Relaxed structures from a DFT study of an O vacancy holding one H in amorphous Ga2O3

They can include metastable forms and reference structures, such as a clean host or a free molecule. Learned potentials proposed many of the starting structures, and made any amorphous part.

A periodic cell (Ga72HO107, charge +1), relaxed in r2SCAN:
180
Lattice="12.7443 0 0 0 12.7443 0 0 0 12.7443" pbc="T T T"
O 3.454 11.145 0.224
Ga 7.95 12.069 0.264
O 4.132 3.794 0.475
O 0.983 12.435 0.531
O 1.741 5.235 0.612
Ga 1.697 10.704 0.631
O 10.875 4.015 0.735
O 5.283 6.357 0.75
O 9.8 7.702 0.737
O 8.949 10.505 0.663
O 6.27 11.324 0.702
Ga 8.046 7.073 0.803
Ga 11.849 12.412 0.821
Ga 5.876 4.474 0.928
Ga 6.034 9.526 1.042
Ga 8.706 3.726 1.14
O 7.747 5.322 1.054
Ga 2.146 1.121 1.322
O 1.034 2.636 1.265
O 0.004 7.386 1.282
O 6.893 2.974 1.484
O 8.409 0.547 1.57
Ga 12.006 2.895 1.645
O 11.58 10.751 1.646
Ga 4.565 11.798 1.644
O 11.213 1.176 1.653
Ga 2.587 3.892 1.656
Ga 1.608 6.578 1.873
O 7.068 8.284 1.868
Ga 11.03 7.338 2.012
O 3.159 7.602 2.061
O 1.536 9.906 2.289
Ga 9.783 10.418 2.35
O 5.412 0.466 2.433
Ga 6.99 1.425 2.436
O 4.741 10.081 2.383
O 3.131 2.394 2.518
Ga 4.775 6.677 2.53
O 2.894 12.613 2.614
O 9.348 3.137 2.738
O 5.253 4.927 2.872
Ga 3.17 9.27 2.92
Ga 9.674 1.181 3.006
O 2.291 5.272 3.051
O 10.801 8.877 3.109
Ga 12.63 10.288 3.149
O 12.092 3.781 3.304
O 10.507 6.194 3.258
Ga 4.226 1.384 3.506
O 8.186 10.173 3.512
O 0.196 12.107 3.478
Ga 10.349 4.429 3.601
O 10.1 11.95 3.597
Ga 7.063 8.693 3.836
O 5.399 7.777 3.873
O 7.963 1.123 3.987
H 0.44 7.058 4.027
O 5.684 2.266 4.32
O 8.301 7.366 4.315
Ga 1.777 12.733 4.279
O 10.857 1.681 4.411
Ga 5.54 4.074 4.46
Ga 10 8.081 4.646
Ga 11.693 0.087 4.679
Ga 12.646 2.738 4.747
O 3.081 9.183 4.688
Ga 2.417 5.202 4.928
O 0.05 9.787 4.925
Ga 9.004 11.183 4.926
O 3.171 1.194 5.021
O 1.628 3.504 5.092
O 9.336 4.558 5.186
O 0.52 1.068 5.26
Ga 6.853 0.987 5.45
Ga 8.089 5.923 5.509
O 3.243 6.76 5.543
Ga 0.011 7.037 5.529
Ga 4.507 8.225 5.533
O 9.965 9.727 5.542
O 2.516 11.575 5.482
O 4.06 4.246 5.674
O 6.515 5.031 5.668
O 6.404 9.38 5.703
O 5.424 12.419 5.819
O 10.947 7.052 5.889
Ga 1.789 9.912 5.972
O 7.924 12.115 6.048
Ga 2.963 2.732 6.174
O 11.884 3.678 6.175
O 10.98 12.056 6.249
O 1.078 5.719 6.391
Ga 11.62 10.25 6.406
Ga 3.707 12.716 6.48
Ga 10.109 3.671 6.625
Ga 6.495 11.054 6.574
O 0.89 8.201 6.723
O 5.548 7.257 6.824
O 6.997 2.082 6.927
O 8.384 7.067 6.943
Ga 5.085 5.439 7.037
O 3.294 9.092 7.147
O 4.035 1.691 7.329
O 9.775 2.032 7.297
Ga 0.49 4.221 7.301
Ga 2.496 7.182 7.254
Ga 7.036 8.298 7.341
O 0.53 10.735 7.31
Ga 10.757 0.464 7.7
O 2.031 3.294 7.719
Ga 10.13 6.935 7.7
O 11.118 9.042 7.776
O 9.704 4.949 7.91
O 8.112 9.944 7.914
O 2.873 11.973 8.044
O 3.548 5.828 8.063
Ga 5.51 2.314 8.208
O 5.601 10.709 8.165
Ga 8.162 1.479 8.28
O 12.452 0.789 8.388
O 5.712 4.191 8.361
O 11.873 6.578 8.441
Ga 12.743 8.24 8.415
Ga 3.797 10.373 8.401
Ga 0.975 12.089 8.468
O 9.277 0.103 8.797
O 12.43 3.911 8.933
O 6.389 0.875 9.029
Ga 9.769 9.72 8.965
O 1.834 7.399 9.054
O 6.611 8.291 9.238
O 9.537 7.744 9.333
Ga 2.644 3.059 9.437
Ga 8.912 4.412 9.481
Ga 7.034 10.111 9.516
O 10.94 11.173 9.475
O 8.071 2.787 9.657
Ga 12.531 2.187 9.829
Ga 11.79 5.434 9.859
Ga 3.092 6.151 9.855
O 0.345 9.246 9.879
O 1.585 1.681 10.045
O 4.319 2.656 10.039
O 7.593 5.586 9.951
Ga 7.921 7.369 10.146
O 3.493 9.652 10.072
Ga 5.948 4.729 10.15
O 1.032 11.794 10.35
O 2.222 4.606 10.41
Ga 5.647 0.068 10.452
Ga 1.996 8.7 10.545
O 8.714 10.05 10.524
O 10.894 1.724 10.59
O 10.281 4.765 10.648
O 4.855 6.135 10.576
O 3.903 12.249 10.556
Ga 10.045 12.698 10.563
Ga 12.171 10.675 10.787
O 6.138 11.055 10.807
Ga 2.302 0.279 11.062
O 12.687 6.351 11.28
Ga 7.541 2.13 11.416
Ga 4.419 10.543 11.433
O 8.389 0.248 11.452
O 12.609 3.418 11.452
O 2.759 7.251 11.476
O 6.222 3.739 11.682
O 11.213 9.156 11.701
Ga 10.711 3.274 11.761
Ga 0.979 4.82 11.781
O 5.957 1.202 11.895
Ga 4.547 2.5 11.944
O 7.885 7.926 11.901
O 11.261 11.989 11.878
Ga 4.511 7.205 12.07
Ga 9.385 9.196 12.104
Ga 12.529 7.997 12.224
O 1.15 9.372 12.219
O 8.926 2.914 12.272
O 5.051 8.951 12.33
O 3.075 1.3 12.448

A periodic cell (Ga72HO107, charge +1), relaxed in HSE06:
180
Lattice="12.7443 0 0 0 12.7443 0 0 0 12.7443" pbc="T T T"
O 3.463 11.144 0.224
Ga 7.962 12.065 0.271
O 4.135 3.776 0.481
O 1.752 5.234 0.611
Ga 1.709 10.698 0.632
O 0.983 12.418 0.551
O 10.875 3.981 0.733
O 5.268 6.351 0.746
O 8.962 10.503 0.668
O 6.279 11.317 0.705
Ga 8.055 7.066 0.805
O 9.8 7.702 0.754
Ga 11.854 12.395 0.832
Ga 5.869 4.472 0.928
O 7.741 5.318 1.05
Ga 6.032 9.523 1.041
Ga 8.691 3.716 1.134
Ga 2.143 1.115 1.312
O 1.029 2.626 1.251
O 0.002 7.373 1.288
O 6.885 2.974 1.486
O 8.399 0.549 1.574
Ga 12.002 2.869 1.645
Ga 4.571 11.793 1.644
O 11.214 1.154 1.662
Ga 2.578 3.884 1.652
O 11.585 10.74 1.667
Ga 1.605 6.567 1.878
O 7.062 8.275 1.86
Ga 11.03 7.33 2.025
O 3.152 7.588 2.091
O 1.549 9.905 2.291
O 5.401 0.469 2.43
Ga 6.98 1.425 2.434
O 4.735 10.075 2.371
Ga 9.791 10.403 2.357
O 3.113 2.39 2.515
Ga 4.78 6.678 2.525
O 2.892 12.621 2.617
O 9.34 3.13 2.727
O 5.249 4.933 2.874
Ga 3.174 9.262 2.93
Ga 9.662 1.176 3.007
O 2.262 5.258 3.056
O 10.795 8.863 3.121
O 10.512 6.168 3.248
Ga 12.65 10.289 3.157
O 12.083 3.754 3.3
Ga 4.214 1.388 3.5
O 8.194 10.15 3.514
O 0.195 12.1 3.49
Ga 10.345 4.412 3.592
O 10.088 11.943 3.595
Ga 7.07 8.677 3.832
O 5.402 7.777 3.866
O 7.944 1.123 3.984
H 0.426 7.072 4.037
O 5.67 2.271 4.315
O 8.309 7.362 4.322
Ga 1.776 12.737 4.277
O 10.842 1.672 4.407
Ga 5.536 4.077 4.458
Ga 11.688 0.09 4.671
Ga 12.646 2.742 4.748
Ga 9.995 8.097 4.664
O 3.105 9.203 4.698
Ga 2.405 5.213 4.932
O 0.059 9.788 4.932
Ga 8.997 11.175 4.918
O 3.168 1.202 5.021
O 1.621 3.515 5.122
O 0.515 1.076 5.233
O 9.339 4.553 5.183
Ga 6.845 0.979 5.448
Ga 8.094 5.915 5.508
O 3.224 6.774 5.54
Ga 0.005 7.047 5.546
Ga 4.51 8.215 5.525
O 9.974 9.742 5.547
O 2.51 11.586 5.484
O 4.059 4.261 5.67
O 6.516 5.03 5.662
O 6.408 9.37 5.705
O 5.42 12.415 5.821
O 10.942 7.064 5.898
Ga 1.795 9.921 5.98
O 7.91 12.098 6.031
Ga 2.975 2.741 6.176
O 11.886 3.67 6.176
O 10.999 12.068 6.251
O 1.069 5.726 6.392
Ga 11.631 10.262 6.411
Ga 3.706 12.722 6.474
Ga 10.114 3.675 6.622
Ga 6.485 11.044 6.566
O 0.884 8.206 6.737
O 5.545 7.254 6.813
O 6.995 2.062 6.929
O 8.381 7.061 6.938
Ga 5.082 5.439 7.036
O 3.282 9.101 7.153
O 4.048 1.694 7.316
O 9.775 2.04 7.293
Ga 0.506 4.211 7.283
Ga 2.496 7.202 7.257
Ga 7.036 8.293 7.337
O 0.537 10.744 7.311
Ga 10.762 0.48 7.693
O 2.049 3.3 7.723
Ga 10.125 6.923 7.703
O 11.124 9.066 7.783
O 9.703 4.949 7.905
O 8.105 9.941 7.918
O 2.874 11.977 8.038
O 3.552 5.851 8.057
Ga 5.512 2.312 8.209
O 5.597 10.702 8.158
Ga 8.169 1.486 8.281
O 12.452 0.791 8.392
O 5.7 4.189 8.364
Ga 12.733 8.248 8.423
Ga 3.794 10.38 8.402
O 11.863 6.591 8.46
Ga 0.976 12.093 8.469
O 9.296 0.126 8.802
O 12.442 3.915 8.915
O 6.396 0.891 9.044
Ga 9.76 9.719 8.964
O 1.839 7.409 9.058
O 6.615 8.285 9.23
O 9.531 7.748 9.316
Ga 2.64 3.07 9.445
Ga 8.915 4.419 9.478
Ga 7.029 10.102 9.513
O 10.919 11.17 9.5
O 8.078 2.794 9.651
Ga 12.531 2.201 9.825
Ga 3.097 6.162 9.849
Ga 11.806 5.425 9.861
O 7.596 5.591 9.943
O 0.345 9.25 9.887
O 1.58 1.696 10.05
O 4.307 2.646 10.04
Ga 5.955 4.738 10.147
Ga 7.927 7.374 10.142
O 3.483 9.669 10.075
O 1.032 11.805 10.346
O 2.231 4.62 10.408
Ga 5.647 0.069 10.451
Ga 1.997 8.704 10.544
O 8.701 10.02 10.525
O 10.912 1.726 10.606
O 10.288 4.763 10.634
O 4.857 6.137 10.57
O 3.907 12.253 10.556
Ga 10.057 12.705 10.571
Ga 12.165 10.674 10.789
O 6.131 11.056 10.793
Ga 2.308 0.288 11.043
O 12.694 6.359 11.28
Ga 7.542 2.132 11.404
O 12.604 3.46 11.425
Ga 4.421 10.544 11.431
O 8.403 0.245 11.463
O 2.773 7.261 11.467
O 6.213 3.74 11.671
O 11.216 9.151 11.712
Ga 10.71 3.281 11.756
Ga 0.99 4.838 11.778
O 5.962 1.207 11.883
Ga 4.548 2.498 11.938
O 7.908 7.906 11.9
O 11.274 11.988 11.886
Ga 4.52 7.207 12.061
Ga 9.388 9.19 12.109
Ga 12.532 7.998 12.234
O 1.157 9.364 12.226
O 8.917 2.926 12.26
O 5.059 8.951 12.325
O 3.071 1.294 12.441

A periodic cell (Ga72HO107, net moment 1 μB), relaxed in r2SCAN:
180
Lattice="12.7443 0 0 0 12.7443 0 0 0 12.7443" pbc="T T T"
O 3.438 11.138 0.21
Ga 7.923 12.057 0.233
O 4.184 3.789 0.464
O 0.974 12.452 0.507
O 8.932 10.508 0.628
Ga 1.674 10.71 0.61
O 10.857 4.013 0.711
O 1.684 5.24 0.718
O 9.724 7.73 0.703
O 6.245 11.306 0.679
O 5.219 6.308 0.827
Ga 7.988 7.071 0.766
Ga 11.838 12.418 0.798
Ga 5.918 4.477 0.993
O 7.76 5.3 0.958
Ga 5.979 9.506 1.046
Ga 8.73 3.709 1.097
O 12.639 7.451 1.139
Ga 2.138 1.137 1.301
O 1.035 2.643 1.259
O 6.923 2.93 1.421
O 8.407 0.513 1.553
O 11.205 1.185 1.634
Ga 12.009 2.904 1.618
Ga 2.672 3.925 1.634
O 11.554 10.762 1.62
Ga 4.552 11.795 1.625
O 7.059 8.291 1.84
Ga 10.997 7.356 1.935
O 3.134 7.654 1.925
Ga 1.498 6.645 2.001
O 1.522 9.938 2.272
Ga 9.753 10.411 2.319
O 5.403 0.465 2.411
Ga 6.993 1.402 2.403
O 4.729 10.096 2.396
O 3.139 2.397 2.489
Ga 4.543 6.493 2.615
O 2.882 12.626 2.601
O 9.346 3.144 2.716
O 5.532 4.901 2.912
Ga 3.154 9.239 2.877
Ga 9.668 1.178 2.988
O 2.86 5.326 3.043
O 10.78 8.881 3.073
Ga 12.603 10.267 3.118
O 10.473 6.223 3.21
O 12.091 3.802 3.278
Ga 4.212 1.375 3.489
O 8.157 10.133 3.489
O 0.17 12.089 3.473
Ga 10.344 4.454 3.559
O 10.073 11.941 3.579
O 5.33 7.711 3.842
Ga 7.011 8.628 3.783
O 7.958 1.134 3.966
H 0.477 6.908 4.018
O 5.668 2.22 4.339
O 8.276 7.343 4.305
Ga 1.762 12.717 4.251
O 10.855 1.684 4.386
Ga 5.613 4.03 4.494
Ga 9.997 8.044 4.599
Ga 11.681 0.087 4.664
Ga 12.656 2.754 4.711
O 3.052 9.155 4.653
Ga 2.519 5.19 4.912
O 0.039 9.761 4.895
Ga 8.98 11.139 4.89
O 3.152 1.188 5.004
O 1.659 3.536 5.023
O 0.52 1.085 5.22
O 9.353 4.556 5.157
Ga 6.839 0.959 5.427
Ga 8.093 5.906 5.503
Ga 0.013 6.978 5.529
Ga 4.498 8.215 5.506
O 9.958 9.697 5.51
O 2.499 11.561 5.457
O 3.24 6.756 5.563
O 4.104 4.227 5.694
O 6.561 4.966 5.739
O 6.364 9.353 5.669
O 5.405 12.39 5.788
O 10.932 7.03 5.876
Ga 1.777 9.883 5.935
O 7.905 12.086 6.007
Ga 2.969 2.724 6.155
O 11.905 3.678 6.152
O 10.981 12.041 6.227
O 1.116 5.703 6.447
Ga 11.61 10.225 6.37
Ga 6.476 11.026 6.54
Ga 3.694 12.699 6.454
Ga 10.122 3.658 6.592
O 0.879 8.183 6.711
O 5.549 7.229 6.795
O 6.98 2.047 6.914
O 8.377 7.055 6.933
Ga 5.104 5.42 7.058
O 3.287 9.079 7.122
O 4.042 1.671 7.301
O 9.779 2.017 7.259
Ga 0.496 4.208 7.302
Ga 2.482 7.148 7.261
Ga 7.025 8.281 7.308
O 0.519 10.721 7.276
Ga 10.756 0.446 7.679
O 2.03 3.261 7.705
Ga 10.121 6.929 7.681
O 11.1 9.03 7.754
O 9.695 4.933 7.874
O 8.092 9.93 7.875
O 2.864 11.961 8.02
O 3.569 5.818 8.089
O 5.584 10.708 8.141
Ga 5.493 2.292 8.22
Ga 8.161 1.472 8.252
O 12.453 0.781 8.357
O 5.706 4.166 8.381
O 11.856 6.56 8.428
Ga 12.726 8.221 8.386
Ga 3.781 10.357 8.377
Ga 0.966 12.071 8.437
O 9.27 0.095 8.768
O 12.423 3.884 8.916
Ga 9.758 9.713 8.947
O 6.389 0.867 9.039
O 1.831 7.38 9.052
O 6.585 8.28 9.198
O 9.514 7.74 9.311
Ga 2.627 3.064 9.445
Ga 8.905 4.407 9.447
O 10.933 11.174 9.448
Ga 7.009 10.1 9.479
O 8.094 2.77 9.626
Ga 12.528 2.17 9.813
Ga 11.804 5.409 9.848
O 0.33 9.233 9.838
O 7.583 5.581 9.92
Ga 3.089 6.146 9.878
O 1.573 1.679 10.044
O 4.296 2.61 10.023
O 3.476 9.638 10.05
Ga 7.894 7.366 10.114
Ga 5.939 4.739 10.158
O 1.023 11.796 10.315
Ga 5.632 0.044 10.447
O 2.217 4.598 10.443
Ga 1.975 8.696 10.531
O 8.68 10.053 10.483
O 3.888 12.23 10.543
Ga 10.037 12.684 10.54
O 10.896 1.711 10.566
O 10.273 4.755 10.616
O 4.833 6.118 10.642
Ga 12.172 10.671 10.766
O 6.114 11.025 10.787
Ga 2.295 0.273 11.051
O 12.691 6.339 11.237
O 8.38 0.23 11.423
Ga 7.533 2.119 11.383
O 12.602 3.437 11.441
Ga 4.401 10.513 11.422
O 2.715 7.249 11.483
O 6.236 3.684 11.627
O 11.143 9.161 11.596
Ga 10.71 3.269 11.729
Ga 0.973 4.84 11.839
O 5.959 1.165 11.893
Ga 4.573 2.488 11.93
O 7.824 7.929 11.861
O 11.261 11.992 11.852
Ga 12.463 8.018 12.136
Ga 9.335 9.19 12.072
O 1.077 9.45 12.147
O 8.94 2.875 12.239
Ga 4.433 7.168 12.17
O 5.01 8.924 12.332
O 3.079 1.302 12.431

A periodic cell (Ga72HO107, net moment 1 μB), relaxed in HSE06:
180
Lattice="12.7443 0 0 0 12.7443 0 0 0 12.7443" pbc="T T T"
O 3.446 11.135 0.21
Ga 7.932 12.053 0.237
O 4.202 3.769 0.475
O 0.973 12.433 0.525
O 8.942 10.506 0.633
Ga 1.684 10.702 0.61
O 10.853 3.976 0.708
O 1.698 5.236 0.719
O 9.719 7.732 0.716
O 6.253 11.299 0.682
O 5.2 6.297 0.829
Ga 7.993 7.065 0.766
Ga 11.842 12.4 0.808
Ga 5.918 4.478 1.016
O 7.756 5.295 0.953
Ga 5.973 9.504 1.049
Ga 8.72 3.697 1.087
O 12.62 7.445 1.131
O 1.024 2.631 1.235
Ga 2.131 1.134 1.288
O 6.92 2.93 1.422
O 8.397 0.513 1.555
O 11.204 1.162 1.642
Ga 12.004 2.876 1.617
Ga 2.683 3.927 1.629
O 11.558 10.752 1.641
Ga 4.556 11.793 1.624
O 7.05 8.281 1.833
Ga 10.991 7.352 1.946
O 3.131 7.648 1.949
Ga 1.486 6.641 2.011
O 1.532 9.939 2.274
Ga 9.758 10.397 2.326
O 5.388 0.474 2.4
Ga 6.983 1.399 2.397
O 4.723 10.096 2.388
O 3.11 2.396 2.488
Ga 4.536 6.487 2.617
O 2.878 12.638 2.602
O 9.339 3.137 2.705
O 5.547 4.909 2.921
Ga 3.157 9.234 2.888
Ga 9.655 1.172 2.99
O 2.887 5.307 3.049
O 10.77 8.868 3.083
Ga 12.621 10.272 3.126
O 10.468 6.199 3.195
O 12.082 3.777 3.271
Ga 4.197 1.383 3.479
Ga 10.339 4.439 3.548
O 8.16 10.108 3.492
O 0.17 12.086 3.483
O 10.059 11.932 3.577
O 5.33 7.709 3.839
Ga 7.015 8.608 3.778
O 7.937 1.131 3.96
H 0.459 6.91 4.037
Ga 1.761 12.723 4.247
O 5.653 2.224 4.334
O 8.284 7.34 4.316
O 10.84 1.676 4.38
Ga 5.618 4.031 4.497
Ga 9.993 8.059 4.617
Ga 11.676 0.093 4.655
Ga 12.661 2.764 4.709
O 3.073 9.176 4.664
Ga 2.522 5.2 4.91
O 0.045 9.767 4.901
Ga 8.97 11.129 4.881
O 3.15 1.198 5.004
O 1.658 3.554 5.05
O 0.516 1.097 5.19
O 9.36 4.552 5.153
Ga 6.828 0.95 5.424
Ga 8.1 5.898 5.506
Ga 4.5 8.207 5.503
O 9.966 9.712 5.514
O 2.49 11.575 5.459
O 3.221 6.77 5.561
Ga 0.006 6.983 5.551
O 4.108 4.24 5.694
O 6.567 4.963 5.74
O 6.363 9.343 5.675
O 5.399 12.386 5.789
O 10.924 7.04 5.887
Ga 1.782 9.892 5.942
O 7.889 12.068 5.99
Ga 2.982 2.733 6.158
O 11.91 3.674 6.151
O 11.002 12.055 6.227
Ga 11.619 10.238 6.375
Ga 3.691 12.706 6.447
O 1.11 5.713 6.461
Ga 6.463 11.017 6.534
Ga 10.131 3.664 6.587
O 0.87 8.19 6.725
O 5.546 7.224 6.787
O 6.977 2.024 6.916
O 8.372 7.05 6.931
Ga 5.103 5.42 7.06
O 3.275 9.087 7.129
O 4.052 1.673 7.291
O 9.782 2.027 7.251
Ga 0.514 4.2 7.287
Ga 2.476 7.16 7.265
Ga 7.023 8.276 7.304
O 0.525 10.729 7.279
Ga 10.763 0.464 7.669
O 2.046 3.265 7.71
Ga 10.116 6.918 7.686
O 11.104 9.055 7.761
O 9.696 4.934 7.867
O 8.085 9.927 7.88
O 2.864 11.965 8.015
O 3.573 5.838 8.087
O 5.58 10.704 8.136
Ga 8.17 1.48 8.249
Ga 5.494 2.288 8.222
O 12.454 0.783 8.36
O 5.694 4.162 8.383
Ga 12.714 8.23 8.394
Ga 3.778 10.363 8.378
Ga 0.968 12.074 8.438
O 11.845 6.575 8.451
O 9.291 0.119 8.77
O 12.431 3.887 8.896
Ga 9.747 9.712 8.947
O 6.398 0.885 9.059
O 1.837 7.388 9.057
O 6.587 8.274 9.19
O 9.507 7.745 9.296
Ga 8.909 4.415 9.442
Ga 2.624 3.074 9.454
Ga 7.002 10.09 9.475
O 10.911 11.171 9.472
O 8.108 2.777 9.615
Ga 12.528 2.184 9.807
O 0.33 9.236 9.848
Ga 11.822 5.399 9.854
O 7.586 5.585 9.907
Ga 3.096 6.156 9.873
O 4.284 2.599 10.024
O 1.565 1.695 10.052
Ga 7.897 7.37 10.109
O 3.467 9.654 10.053
Ga 5.947 4.744 10.152
O 1.022 11.806 10.313
Ga 5.632 0.043 10.447
O 2.226 4.612 10.443
Ga 1.977 8.697 10.53
O 8.665 10.025 10.484
O 3.891 12.232 10.543
Ga 10.049 12.691 10.546
O 10.917 1.713 10.582
O 10.278 4.756 10.602
O 4.838 6.115 10.639
Ga 12.166 10.671 10.766
O 6.106 11.024 10.775
Ga 2.303 0.283 11.032
O 12.701 6.351 11.236
O 8.394 0.225 11.43
Ga 7.532 2.12 11.364
O 12.594 3.489 11.409
Ga 4.402 10.512 11.422
O 2.734 7.257 11.475
O 6.233 3.671 11.601
O 11.143 9.159 11.603
Ga 10.707 3.276 11.721
Ga 0.985 4.859 11.839
O 5.965 1.164 11.885
Ga 4.583 2.485 11.924
O 7.841 7.908 11.859
O 11.273 11.991 11.859
Ga 12.463 8.022 12.139
Ga 9.336 9.185 12.077
O 8.93 2.883 12.223
Ga 4.445 7.165 12.163
O 1.085 9.44 12.152
O 5.015 8.921 12.331
O 3.077 1.297 12.425

A periodic cell (Ga72HO107, charge -1), relaxed in r2SCAN:
180
Lattice="12.7443 0 0 0 12.7443 0 0 0 12.7443" pbc="T T T"
O 3.431 11.154 0.21
Ga 7.897 12.098 0.259
O 4.18 3.806 0.501
O 0.992 12.508 0.463
O 8.915 10.553 0.634
Ga 1.659 10.746 0.599
O 10.855 4.06 0.707
O 1.633 5.27 0.696
O 6.226 11.327 0.7
Ga 7.951 7.11 0.808
O 12.602 7.474 0.831
O 9.666 7.807 0.758
Ga 11.849 12.454 0.786
O 5.232 6.313 0.871
Ga 5.92 4.494 1.041
O 7.767 5.332 0.99
Ga 8.732 3.74 1.121
Ga 5.948 9.536 1.086
O 1.047 2.692 1.234
Ga 2.146 1.188 1.321
O 6.938 2.961 1.456
O 8.391 0.552 1.575
O 11.212 1.222 1.609
Ga 12.016 2.937 1.588
Ga 2.66 3.983 1.647
O 11.57 10.808 1.601
Ga 4.526 11.831 1.63
Ga 1.48 6.831 1.737
Ga 11.074 7.413 1.828
O 3.182 7.705 1.771
O 6.995 8.302 1.89
O 1.51 9.94 2.24
Ga 9.777 10.426 2.298
O 5.382 0.512 2.385
O 4.694 10.137 2.429
Ga 6.983 1.447 2.462
O 3.089 2.449 2.545
Ga 4.509 6.474 2.65
O 2.874 12.652 2.589
O 9.39 3.19 2.73
Ga 3.138 9.225 2.848
O 5.519 4.895 2.947
Ga 9.685 1.203 2.987
O 2.848 5.385 2.983
O 10.895 8.908 3.027
H 0.775 7.132 3.079
Ga 12.6 10.262 3.115
O 10.617 6.287 3.165
O 12.146 3.807 3.264
Ga 4.215 1.427 3.493
Ga 10.417 4.512 3.537
O 8.189 10.115 3.464
O 0.195 12.093 3.455
O 10.097 11.943 3.573
Ga 7.014 8.614 3.849
O 5.274 7.7 3.894
O 8.008 1.153 3.984
O 5.738 2.215 4.275
O 8.346 7.334 4.251
Ga 1.788 12.695 4.258
O 10.896 1.682 4.365
Ga 5.649 4.034 4.541
Ga 10.106 8.001 4.533
Ga 1.933 5.482 4.641
O 2.9 8.935 4.587
Ga 11.703 0.079 4.651
Ga 12.691 2.756 4.706
O 0.065 9.802 4.904
Ga 9.005 11.102 4.866
O 3.166 1.207 5.012
O 1.647 3.657 5.142
O 9.445 4.597 5.138
O 0.552 1.086 5.208
Ga 6.877 0.939 5.429
O 2.549 11.501 5.417
Ga 8.157 5.925 5.481
Ga 4.321 8.055 5.546
O 10.006 9.666 5.455
Ga 0.057 6.636 5.631
O 6.656 4.981 5.734
O 3.178 6.515 5.669
O 6.494 9.338 5.675
O 4.313 4.097 5.843
O 5.453 12.369 5.771
O 10.972 7.014 5.875
Ga 1.785 9.8 5.927
O 7.961 12.08 5.989
Ga 3.037 2.797 6.161
O 11.912 3.633 6.157
O 11.042 12.03 6.231
Ga 11.629 10.198 6.358
Ga 3.73 12.698 6.433
Ga 6.545 11.009 6.544
Ga 10.129 3.662 6.598
O 0.898 8.096 6.693
O 5.499 7.194 6.801
O 7.029 2.035 6.907
O 8.371 7.089 6.912
O 3.339 9.119 7.026
Ga 5.099 5.358 7.072
O 0.91 5.684 7.116
O 4.101 1.64 7.29
O 9.803 2.008 7.263
Ga 2.379 6.849 7.344
Ga 6.982 8.27 7.288
O 0.546 10.616 7.349
Ga 0.516 3.974 7.358
Ga 10.774 0.43 7.681
Ga 10.089 7.011 7.678
O 2.039 3.059 7.754
O 11.074 9.04 7.751
O 9.664 4.937 7.864
O 8.088 9.966 7.883
O 2.876 11.96 7.993
O 5.598 10.737 8.126
Ga 5.536 2.303 8.177
O 3.604 5.673 8.209
Ga 8.19 1.473 8.27
Ga 12.721 8.213 8.33
Ga 3.799 10.345 8.319
O 12.47 0.743 8.376
O 5.801 4.151 8.42
Ga 0.995 12.043 8.427
O 11.718 6.649 8.529
O 9.284 0.075 8.765
O 12.348 3.747 8.944
Ga 9.739 9.735 8.972
O 6.407 0.889 9.051
O 1.96 7.432 9.093
O 6.543 8.31 9.182
O 9.43 7.799 9.316
Ga 8.864 4.43 9.437
Ga 2.629 3.029 9.502
Ga 6.991 10.133 9.466
O 10.951 11.155 9.471
O 8.12 2.765 9.646
Ga 11.766 5.334 9.758
Ga 12.509 2.092 9.879
O 7.559 5.603 9.964
Ga 3.091 6.134 9.96
O 0.222 9.009 9.96
O 3.485 9.68 10.025
O 1.56 1.655 10.135
O 4.306 2.638 10.072
Ga 7.832 7.396 10.131
Ga 5.911 4.743 10.197
O 1.038 11.74 10.296
Ga 5.609 0.081 10.445
O 2.19 4.574 10.482
Ga 2.009 8.731 10.537
O 8.64 10.11 10.496
O 10.858 1.676 10.588
O 10.25 4.728 10.601
O 3.87 12.26 10.558
Ga 10.024 12.655 10.55
O 4.815 6.122 10.738
Ga 12.193 10.665 10.806
O 6.098 11.06 10.782
Ga 2.273 0.247 11.123
O 12.665 6.244 11.134
O 8.377 0.24 11.437
Ga 7.537 2.126 11.395
Ga 4.4 10.54 11.418
O 12.575 3.353 11.502
O 2.682 7.291 11.56
O 11.056 9.194 11.584
Ga 10.678 3.264 11.729
O 6.243 3.692 11.665
Ga 0.907 4.794 11.837
Ga 12.404 7.999 11.82
O 5.966 1.172 11.909
O 7.781 7.955 11.885
O 11.278 12.005 11.852
Ga 4.583 2.502 11.967
Ga 9.271 9.228 12.081
O 1.033 9.582 12.081
O 8.932 2.872 12.279
Ga 4.396 7.202 12.263
O 5.006 8.954 12.348
O 3.114 1.304 12.475
